Relaxed crystal structures

Mn3Fe2Se6 (C2), relaxed in r2SCAN:
{"group": "C2", "cell": {"a": 12.731, "b": 5.646, "c": 7.991, "beta": 109.75}, "sites": [["Fe", "4c", 0.3316, 0, 0.1624], ["Mn", "4c", 0.1584, 0.5038, 0.3138], ["Mn", "2b", 0, 0.0221, 0.5], ["Se", "4c", 0.9896, 0.2538, 0.2315], ["Se", "4c", 0.8311, 0.7441, 0.412], ["Se", "4c", 0.1656, 0.7712, 0.0685]]}

Mn3Fe2Se6 (C222), relaxed in r2SCAN:
{"group": "C222", "cell": {"a": 17.135, "b": 5.548, "c": 5.683}, "sites": [["Fe", "4f", 0.1624, 0, 0.5], ["Mn", "4e", 0.3379, 0, 0], ["Mn", "2c", 0.5, 0, 0.5], ["Se", "8l", 0.0829, 0.2319, 0.2511], ["Se", "4k", 0.25, 0.25, 0.7417]]}

Mn3Fe2Se6 (C2), relaxed in r2SCAN:
{"group": "C2", "cell": {"a": 5.656, "b": 16.629, "c": 5.767, "beta": 90.15}, "sites": [["Fe", "2b", 0, 0.5, 0.5], ["Fe", "2b", 0, 0.1653, 0.5], ["Mn", "2a", 0, 0.6584, 0], ["Mn", "2b", 0, 0.8421, 0.5], ["Mn", "2a", 0, 0.3413, 0], ["Se", "4c", 0.237, 0.081, 0.2664], ["Se", "4c", 0.2444, 0.2488, 0.7462], ["Se", "4c", 0.2502, 0.928, 0.7535]]}

Mn3Fe2Se6 (C2), relaxed in r2SCAN:
{"group": "C2", "cell": {"a": 12.537, "b": 5.683, "c": 7.986, "beta": 106.63}, "sites": [["Mn", "4c", 0.3376, 0, 0.1592], ["Fe", "4c", 0.1663, 0.5138, 0.3305], ["Mn", "2b", 0, 0.0341, 0.5], ["Se", "4c", 0.0112, 0.2645, 0.2445], ["Se", "4c", 0.8332, 0.7628, 0.4157], ["Se", "4c", 0.1667, 0.7569, 0.0935]]}
